Relaxed surfaces of Pb2V3O9 (Cc)

Miller indices refer to the conventional cell with roughly a = 7.6 Å, b = 16.5 Å, c = 7.0 Å, beta = 119.5°. A slab's termination, or an adsorbate's site, needn't be the most stable one. Unless it was free, the lattice is the bulk crystal's, which may come from another functional.

A (010) slab with CH3 added as an adsorbate (1 C, 3 H, 36 O, 8 Pb and 12 V atoms, net moment 1 μB), relaxed in r2SCAN+U with the first 18 atoms held:
60
Lattice="7.4149 0 0 -1.1828 12.6227 0 0 0 22.1606" pbc="T T F"
O 6.996 1.279 6.147
O 3.481 5.028 6.068
O 2.696 7.588 6.146
O -0.817 11.342 6.066
Pb 3.751 0.168 6.898
Pb -0.547 6.479 6.898
V 3.144 6.293 7.023
V -1.155 12.605 7.023
O 3.985 2.415 7.493
O 6.518 3.851 7.489
O -0.314 8.727 7.493
O 2.22 10.161 7.489
Pb 1.4 3.264 7.878
Pb 4.516 9.575 7.88
O 1.505 0.512 7.99
O 1.702 5.734 8.039
O 4.621 6.823 7.989
O 4.819 12.045 8.038
V 5.264 3.139 8.375
V 0.959 9.455 8.375
O -0.545 6.269 9.286
O 2.554 12.572 9.298
O 5.853 1.905 9.454
O 4.791 4.387 9.493
O 1.555 8.237 9.476
O 0.46 10.712 9.466
V 2.099 0.016 9.733
V 5.24 6.348 9.759
V 1.464 6.292 9.927
V 4.584 12.597 9.921
O 2.141 1.939 10.071
O 5.281 8.267 10.1
O 1.009 4.369 10.281
O 3.121 6.242 10.327
O 4.101 10.683 10.251
O 6.218 12.561 10.347
V 1.652 3.086 11.266
V 4.725 9.413 11.276
O 5.163 0.513 11.714
Pb 5.459 3.26 11.708
O 5.357 5.985 11.665
O 0.868 6.791 11.689
Pb 1.193 9.454 11.732
O 1.042 12.304 11.654
O 2.971 3.679 12.142
O 3.501 8.553 12.137
O 0.434 2.286 12.162
O 5.983 10.047 12.182
Pb 3.225 6.268 12.647
Pb 0.132 0.03 12.707
V 2.553 12.482 12.661
V -0.556 6.229 12.791
O 2.771 10.922 13.18
O -0.415 4.686 13.327
O 6.561 7.652 13.834
O 3.422 0.825 13.911
H 5.186 8.864 14.745
C 6.084 8.286 14.989
H -0.573 8.975 15.372
H 5.846 7.561 15.774

A (010) slab with CH3 added as an adsorbate (1 C, 3 H, 36 O, 8 Pb and 12 V atoms, net moment 1 μB), relaxed in r2SCAN+U with the first 18 atoms held:
60
Lattice="7.4149 0 0 -1.1828 12.6227 0 0 0 22.1606" pbc="T T F"
O 6.996 1.279 6.147
O 3.481 5.028 6.068
O 2.696 7.588 6.146
O -0.817 11.342 6.066
Pb 3.751 0.168 6.898
Pb -0.547 6.479 6.898
V 3.144 6.293 7.023
V -1.155 12.605 7.023
O 3.985 2.415 7.493
O 6.518 3.851 7.489
O -0.314 8.727 7.493
O 2.22 10.161 7.489
Pb 1.4 3.264 7.878
Pb 4.516 9.575 7.88
O 1.505 0.512 7.99
O 1.702 5.734 8.039
O 4.621 6.823 7.989
O 4.819 12.045 8.038
V 5.248 3.166 8.373
V 0.957 9.464 8.363
O -0.565 6.293 9.309
O 2.525 12.606 9.355
O 5.866 1.978 9.48
O 4.748 4.44 9.455
O 1.546 8.235 9.468
O 0.448 10.68 9.48
V 5.207 6.357 9.734
V 1.989 0.044 9.781
V 5.656 0.032 9.907
V 1.466 6.293 9.919
O 2.17 1.996 10.103
O 5.169 8.277 10.056
O 1.008 4.416 10.311
O 0.14 0.024 10.413
O 3.094 6.27 10.367
O 4.117 10.744 10.416
V 1.703 3.141 11.293
V 4.732 9.402 11.311
Pb 1.078 9.392 11.608
Pb 5.578 3.256 11.701
O 5.353 6.03 11.673
O 0.843 6.906 11.702
O 5.205 0.704 11.831
O 1.251 12.259 11.775
O 3.037 3.738 12.144
O 0.52 2.326 12.225
O 3.51 8.605 12.227
O 6.102 9.881 12.163
Pb 0.214 0.054 12.638
V 3.868 0.009 12.745
V -0.562 6.255 12.694
Pb 3.271 6.31 12.724
O -0.283 4.727 13.243
O 3.249 11.125 13.479
O 3.458 0.997 13.924
O 6.54 7.251 13.923
C 3.504 10.664 14.789
H 4.543 10.334 14.854
H 2.861 9.809 15.004
H 3.312 11.456 15.518

A (010) slab with CH3 added as an adsorbate (1 C, 3 H, 36 O, 8 Pb and 12 V atoms, net moment 1 μB), relaxed in r2SCAN+U with the first 18 atoms held:
60
Lattice="7.4149 0 0 -1.1828 12.6227 0 0 0 22.1606" pbc="T T F"
O 6.996 1.279 6.147
O 3.481 5.028 6.068
O 2.696 7.588 6.146
O -0.817 11.342 6.066
Pb 3.751 0.168 6.898
Pb -0.547 6.479 6.898
V 3.144 6.293 7.023
V -1.155 12.605 7.023
O 3.985 2.415 7.493
O 6.518 3.851 7.489
O -0.314 8.727 7.493
O 2.22 10.161 7.489
Pb 1.4 3.264 7.878
Pb 4.516 9.575 7.88
O 1.505 0.512 7.99
O 1.702 5.734 8.039
O 4.621 6.823 7.989
O 4.819 12.045 8.038
V 5.248 3.167 8.373
V 0.958 9.462 8.363
O -0.566 6.302 9.316
O 2.519 12.595 9.343
O 5.877 1.98 9.468
O 4.756 4.441 9.462
O 1.55 8.231 9.466
O 0.446 10.674 9.484
V 5.203 6.364 9.736
V 1.985 0.04 9.779
V 5.651 0.033 9.898
V 1.465 6.292 9.92
O 5.148 8.284 10.044
O 2.184 1.995 10.101
O 1.007 4.413 10.31
O 0.149 0.022 10.408
O 3.094 6.267 10.366
O 4.111 10.747 10.433
V 1.713 3.139 11.289
V 4.727 9.4 11.314
Pb 1.076 9.398 11.607
Pb 5.577 3.27 11.697
O 5.354 6.049 11.678
O 0.848 6.908 11.706
O 5.205 0.712 11.806
O 1.258 12.256 11.774
O 3.048 3.74 12.139
O 0.537 2.321 12.224
O 3.507 8.597 12.233
O 6.107 9.858 12.16
Pb 0.216 0.058 12.63
V 3.879 0.013 12.736
V -0.559 6.262 12.697
Pb 3.269 6.309 12.728
O -0.29 4.728 13.236
O 3.281 11.137 13.467
O 3.48 1.009 13.912
O 6.551 7.249 13.935
H 4.572 10.303 14.818
C 3.545 10.672 14.776
H 2.872 9.844 15.006
H 3.4 11.471 15.507

A (010) slab with CH3 added as an adsorbate (1 C, 3 H, 36 O, 8 Pb and 12 V atoms, net moment 1 μB), relaxed in r2SCAN+U with the first 18 atoms held:
60
Lattice="7.4149 0 0 -1.1828 12.6227 0 0 0 22.1606" pbc="T T F"
O 6.996 1.279 6.147
O 3.481 5.028 6.068
O 2.696 7.588 6.146
O -0.817 11.342 6.066
Pb 3.751 0.168 6.898
Pb -0.547 6.479 6.898
V 3.144 6.293 7.023
V -1.155 12.605 7.023
O 3.985 2.415 7.493
O 6.518 3.851 7.489
O -0.314 8.727 7.493
O 2.22 10.161 7.489
Pb 1.4 3.264 7.878
Pb 4.516 9.575 7.88
O 1.505 0.512 7.99
O 1.702 5.734 8.039
O 4.621 6.823 7.989
O 4.819 12.045 8.038
V 5.261 3.134 8.369
V 0.953 9.461 8.369
O -0.478 6.351 9.308
O 2.544 12.582 9.309
O 5.833 1.897 9.452
O 4.718 4.336 9.502
O 1.563 8.272 9.451
O 0.449 10.724 9.487
V 2.087 0.025 9.736
V 1.239 6.31 9.832
V 5.003 6.333 9.814
V 4.576 12.58 9.92
O 2.092 1.925 10.109
O 5.326 8.272 10.198
O 0.943 4.356 10.284
O 4.108 10.687 10.27
O 3.039 6.283 10.393
O 6.21 12.582 10.361
V 1.577 3.096 11.276
V 4.779 9.441 11.318
Pb 5.253 3.169 11.631
O 5.139 0.523 11.71
O 5.436 5.808 11.748
Pb 1.096 9.664 11.671
O 1.032 12.26 11.666
O 0.787 6.861 11.773
O 2.908 3.691 12.14
O 0.352 2.358 12.213
O 3.599 8.635 12.237
O 6.092 10.13 12.175
Pb 3.098 6.333 12.605
Pb 0.08 0.073 12.721
V -0.592 6.316 12.724
V 2.528 12.539 12.688
O 2.772 11.036 13.311
O -0.171 5.068 13.63
O 6.324 7.649 13.748
O 3.376 0.975 13.858
C 5.963 7.946 15.075
H 4.982 8.427 15.068
H -0.726 8.641 15.502
H 5.932 7.04 15.686

A (010) slab with CH3 added as an adsorbate (1 C, 3 H, 36 O, 8 Pb and 12 V atoms, net moment 1 μB), relaxed in r2SCAN+U with the first 18 atoms held:
60
Lattice="7.4149 0 0 -1.1828 12.6227 0 0 0 22.1606" pbc="T T F"
O 6.996 1.279 6.147
O 3.481 5.028 6.068
O 2.696 7.588 6.146
O -0.817 11.342 6.066
Pb 3.751 0.168 6.898
Pb -0.547 6.479 6.898
V 3.144 6.293 7.023
V -1.155 12.605 7.023
O 3.985 2.415 7.493
O 6.518 3.851 7.489
O -0.314 8.727 7.493
O 2.22 10.161 7.489
Pb 1.4 3.264 7.878
Pb 4.516 9.575 7.88
O 1.505 0.512 7.99
O 1.702 5.734 8.039
O 4.621 6.823 7.989
O 4.819 12.045 8.038
V 5.263 3.139 8.365
V 0.954 9.466 8.371
O 6.82 6.278 9.333
O 2.561 12.594 9.312
O 5.859 1.91 9.448
O 4.753 4.352 9.497
O 1.582 8.278 9.45
O 0.469 10.738 9.483
V 2.103 0.042 9.731
V 5.092 6.351 9.779
V 1.337 6.331 9.879
V 4.601 12.601 9.93
O 2.095 1.959 10.056
O 5.316 8.302 10.106
O 4.15 10.726 10.325
O 1.013 4.405 10.379
O 3.278 6.347 10.398
O -1.181 12.594 10.367
V 1.668 3.1 11.292
V 4.861 9.445 11.301
Pb 5.377 3.192 11.618
O 5.169 0.584 11.711
Pb 1.214 9.678 11.671
O 1.071 12.313 11.668
O 5.552 5.896 11.76
O 0.906 6.939 11.811
O 3.048 3.623 12.119
O 6.223 10.034 12.138
O 0.469 2.322 12.237
O 3.717 8.639 12.259
Pb 3.265 6.376 12.615
Pb 0.152 0.09 12.729
V -0.444 6.287 12.738
V 2.57 12.573 12.693
O 2.824 11.052 13.273
O 0.012 4.941 13.476
O 3.415 0.963 13.9
O 6.515 7.425 14.005
C 6.435 7.331 15.413
H 5.427 7.614 15.731
H 6.656 6.314 15.75
H -0.267 8.027 15.861

A (010) slab with CH3 added as an adsorbate (1 C, 3 H, 36 O, 8 Pb and 12 V atoms, net moment 1 μB), relaxed in r2SCAN+U with the first 18 atoms held:
60
Lattice="7.4149 0 0 -1.1828 12.6227 0 0 0 22.1606" pbc="T T F"
O 6.996 1.279 6.147
O 3.481 5.028 6.068
O 2.696 7.588 6.146
O -0.817 11.342 6.066
Pb 3.751 0.168 6.898
Pb -0.547 6.479 6.898
V 3.144 6.293 7.023
V -1.155 12.605 7.023
O 3.985 2.415 7.493
O 6.518 3.851 7.489
O -0.314 8.727 7.493
O 2.22 10.161 7.489
Pb 1.4 3.264 7.878
Pb 4.516 9.575 7.88
O 1.505 0.512 7.99
O 1.702 5.734 8.039
O 4.621 6.823 7.989
O 4.819 12.045 8.038
V 5.261 3.139 8.366
V 0.953 9.467 8.373
O 6.823 6.284 9.343
O 2.555 12.598 9.311
O 5.844 1.91 9.453
O 4.747 4.358 9.493
O 1.56 8.273 9.464
O 0.465 10.738 9.482
V 2.097 0.046 9.733
V 5.107 6.346 9.779
V 1.357 6.336 9.894
V 4.591 12.595 9.925
O 2.087 1.962 10.066
O 5.325 8.287 10.148
O 4.135 10.708 10.292
O 1.011 4.417 10.368
O 3.263 6.344 10.41
O 6.225 12.599 10.358
V 1.649 3.111 11.291
V 4.836 9.452 11.307
Pb 5.346 3.216 11.625
O 5.167 0.543 11.718
O 5.565 5.84 11.742
Pb 1.184 9.677 11.691
O 1.055 12.321 11.667
O 0.919 6.915 11.851
O 3.018 3.646 12.131
O 6.167 10.104 12.149
O 0.437 2.36 12.234
O 3.676 8.655 12.257
Pb 3.238 6.368 12.624
Pb 0.12 0.101 12.724
V 2.553 12.564 12.694
V -0.474 6.318 12.751
O 2.765 11.037 13.286
O -0.062 5.035 13.612
O 6.408 7.596 13.832
O 3.421 0.972 13.89
C 6.065 7.8 15.183
H 5.129 8.363 15.223
H 5.95 6.846 15.706
H -0.568 8.383 15.674

A (010) slab with CH3 added as an adsorbate (1 C, 3 H, 36 O, 8 Pb and 12 V atoms, net moment 1 μB), relaxed in r2SCAN+U with the first 18 atoms held:
60
Lattice="7.4149 0 0 -1.1828 12.6227 0 0 0 22.1606" pbc="T T F"
O 6.996 1.279 6.147
O 3.481 5.028 6.068
O 2.696 7.588 6.146
O -0.817 11.342 6.066
Pb 3.751 0.168 6.898
Pb -0.547 6.479 6.898
V 3.144 6.293 7.023
V -1.155 12.605 7.023
O 3.985 2.415 7.493
O 6.518 3.851 7.489
O -0.314 8.727 7.493
O 2.22 10.161 7.489
Pb 1.4 3.264 7.878
Pb 4.516 9.575 7.88
O 1.505 0.512 7.99
O 1.702 5.734 8.039
O 4.621 6.823 7.989
O 4.819 12.045 8.038
V 5.249 3.166 8.373
V 0.959 9.46 8.362
O -0.563 6.298 9.316
O 2.525 12.593 9.333
O 5.886 1.98 9.459
O 4.761 4.439 9.469
O 1.552 8.229 9.458
O 0.447 10.671 9.486
V 5.207 6.362 9.734
V 1.987 0.04 9.779
V 5.651 0.032 9.89
V 1.471 6.292 9.922
O 5.156 8.285 10.039
O 2.201 1.994 10.105
O 1.02 4.413 10.314
O 0.165 0.035 10.405
O 3.1 6.273 10.367
O 4.119 10.746 10.439
V 1.734 3.14 11.291
V 4.746 9.4 11.313
Pb 1.075 9.42 11.6
Pb 5.572 3.292 11.692
O 5.359 6.044 11.676
O 0.85 6.911 11.703
O 5.211 0.711 11.794
O 1.265 12.247 11.769
O 3.074 3.744 12.135
O 6.139 9.855 12.148
O 0.565 2.327 12.235
O 3.54 8.6 12.243
Pb 0.228 0.076 12.627
V 3.89 0.008 12.726
V -0.555 6.267 12.697
Pb 3.274 6.325 12.73
O -0.289 4.734 13.24
O 3.299 11.136 13.461
O 3.484 1.003 13.9
O 6.549 7.257 13.93
H 4.439 10.111 14.812
C 3.498 10.664 14.779
H 2.685 9.988 15.054
H 3.524 11.497 15.486

A (010) slab with CH3 added as an adsorbate (1 C, 3 H, 36 O, 8 Pb and 12 V atoms, net moment 1 μB), relaxed in r2SCAN+U with the first 18 atoms held:
60
Lattice="7.4149 0 0 -1.1828 12.6227 0 0 0 22.1606" pbc="T T F"
O 6.996 1.279 6.147
O 3.481 5.028 6.068
O 2.696 7.588 6.146
O -0.817 11.342 6.066
Pb 3.751 0.168 6.898
Pb -0.547 6.479 6.898
V 3.144 6.293 7.023
V -1.155 12.605 7.023
O 3.985 2.415 7.493
O 6.518 3.851 7.489
O -0.314 8.727 7.493
O 2.22 10.161 7.489
Pb 1.4 3.264 7.878
Pb 4.516 9.575 7.88
O 1.505 0.512 7.99
O 1.702 5.734 8.039
O 4.621 6.823 7.989
O 4.819 12.045 8.038
V 5.247 3.162 8.368
V 0.957 9.459 8.366
O 3.821 0.045 9.313
O -0.573 6.29 9.309
O 5.872 1.972 9.445
O 4.753 4.429 9.478
O 1.539 8.223 9.463
O 0.42 10.658 9.493
V 5.202 6.35 9.736
V 1.893 0.029 9.809
V 5.545 0.015 9.843
V 1.459 6.28 9.917
O 2.181 1.991 10.13
O 5.162 8.263 10.068
O 0.991 4.403 10.299
O 3.084 6.26 10.367
O 4.042 10.7 10.367
O 6.15 12.593 10.397
V 1.673 3.13 11.297
V 4.68 9.396 11.296
Pb 1.005 9.382 11.609
O 5.076 0.683 11.745
Pb 5.473 3.286 11.673
O 5.335 6.004 11.674
O 0.827 6.887 11.698
O 1.128 12.235 11.77
O 0.486 2.307 12.211
O 3.009 3.745 12.155
O 3.465 8.595 12.217
O 6.032 9.913 12.159
Pb 0.085 0.056 12.618
V 3.77 -0.001 12.705
V -0.58 6.247 12.694
Pb 3.238 6.31 12.728
O -0.305 4.733 13.268
O 3.17 11.121 13.432
O 3.398 1.007 13.879
O 6.519 7.272 13.9
H 4.387 10.114 14.729
C 3.439 10.655 14.74
H 2.649 9.97 15.055
H 3.488 11.49 15.443

A (010) slab (36 O, 8 Pb and 12 V atoms), relaxed in r2SCAN+U with the first 18 atoms held:
56
Lattice="7.4149 0 0 -1.1828 12.6227 0 0 0 22.1606" pbc="T T F"
O 6.996 1.279 6.147
O 3.481 5.028 6.068
O 2.696 7.588 6.146
O -0.817 11.342 6.066
Pb 3.751 0.168 6.898
Pb -0.547 6.479 6.898
V 3.144 6.293 7.023
V -1.155 12.605 7.023
O 3.985 2.415 7.493
O 6.518 3.851 7.489
O -0.314 8.727 7.493
O 2.22 10.161 7.489
Pb 1.4 3.264 7.878
Pb 4.516 9.575 7.88
O 1.505 0.512 7.99
O 1.702 5.734 8.039
O 4.621 6.823 7.989
O 4.819 12.045 8.038
V 5.261 3.142 8.378
V 0.962 9.454 8.378
O -0.556 6.264 9.302
O 2.562 12.576 9.302
O 5.862 1.915 9.459
O 4.771 4.4 9.47
O 1.561 8.226 9.458
O 0.473 10.712 9.471
V 2.106 0.029 9.735
V 5.222 6.34 9.735
V 1.482 6.29 9.924
V 4.598 12.6 9.925
O 2.136 1.947 10.069
O 5.253 8.257 10.07
O 1.007 4.378 10.277
O 3.113 6.239 10.345
O 4.125 10.689 10.277
O 6.229 12.55 10.346
V 1.631 3.086 11.274
V 4.748 9.397 11.275
O 5.189 0.531 11.72
O 5.351 6 11.655
O 0.888 6.844 11.719
O 1.053 12.314 11.656
Pb 5.519 3.191 11.757
Pb 1.215 9.505 11.757
O 0.404 2.232 12.14
O 3.522 8.544 12.14
O 2.929 3.654 12.161
O 6.048 9.964 12.161
Pb 0.15 0.01 12.727
V -0.548 6.19 12.657
Pb 3.265 6.322 12.727
V 2.568 12.501 12.658
O -0.324 4.628 13.164
O 2.788 10.938 13.165
O 3.443 0.841 13.906
O 6.556 7.152 13.905
